Relaxed structures: Pnma LaLuO3(100) on Fd-3m ZnGa2O4(110)

1 cell of LaLuO3(100) on 1 of ZnGa2O4(110), with [001] along [1-10]; the film is strained by +1.8% and +0.3% in the plane and −0.9% along its normal. The learned potential PET-MAD placed the film on the substrate, for up to three pairs of terminations. DFT then relaxed up to 6 Å on each side of the interface, with the rest of the substrate held and the rest of the film rigid, and the same atoms of each slab alone.

The strained slab of Pnma LaLuO3(100) alone (14 La, 14 Lu and 42 O atoms), relaxed in r2SCAN+rVV10:
70
Lattice="5.8848 0 0 0 8.3223 0 0 0 33.6" pbc="T T F"
O 5.861 1.112 7.147
O 5.861 4.998 7.148
O 3.159 3.056 7.668
La 0.706 7.217 7.846
Lu 3.923 1.072 8.012
Lu 3.923 5.039 8.011
La 0.876 3.055 8.087
O 4.273 7.217 8.142
O 2.089 0.46 9.135
O 2.089 5.652 9.135
O 4.863 1.439 9.808
O 4.863 4.673 9.808
O 1.496 3.056 10.581
La 3.628 7.216 10.596
Lu 0.831 0.991 10.874
Lu 0.831 5.121 10.874
O 0.149 7.217 11.026
La 3.816 3.056 11.194
O 2.546 0.45 12.107
O 2.545 5.662 12.107
O 5.527 1.522 12.658
O 5.527 4.589 12.657
O 3.07 3.056 13.566
La 0.913 7.217 13.577
Lu 3.771 0.974 13.843
Lu 3.77 5.138 13.843
La 0.743 3.056 14.108
O 4.471 7.217 14.12
O 2.013 0.428 15.029
O 2.016 5.685 15.03
O 4.955 1.52 15.609
O 4.956 4.59 15.608
O 1.528 3.056 16.517
La 3.685 7.217 16.529
Lu 0.828 0.975 16.793
Lu 0.828 5.136 16.795
La 3.855 3.056 17.06
O 0.128 7.217 17.072
O 2.586 0.429 17.98
O 2.583 5.684 17.982
O 5.527 1.522 18.56
O 5.527 4.589 18.56
O 3.07 3.056 19.469
La 0.913 7.217 19.48
Lu 3.771 0.974 19.746
Lu 3.77 5.138 19.746
La 0.743 3.056 20.011
O 4.471 7.217 20.023
O 2.013 0.428 20.932
O 2.016 5.685 20.933
O 4.955 1.52 21.512
O 4.956 4.59 21.511
La 3.697 7.217 22.39
O 1.506 3.057 22.503
Lu 0.808 0.97 22.73
Lu 0.808 5.143 22.731
La 3.9 3.055 23.026
O 0.134 7.218 23.027
O 2.678 0.501 23.79
O 2.676 5.613 23.793
O 5.452 1.524 24.483
O 5.454 4.589 24.484
O 3.215 3.055 25.443
La 0.768 7.216 25.527
Lu 3.601 0.877 25.612
Lu 3.604 5.236 25.612
La 0.931 3.057 25.814
O 4.394 7.217 25.956
O 1.648 0.837 26.484
O 1.649 5.271 26.485
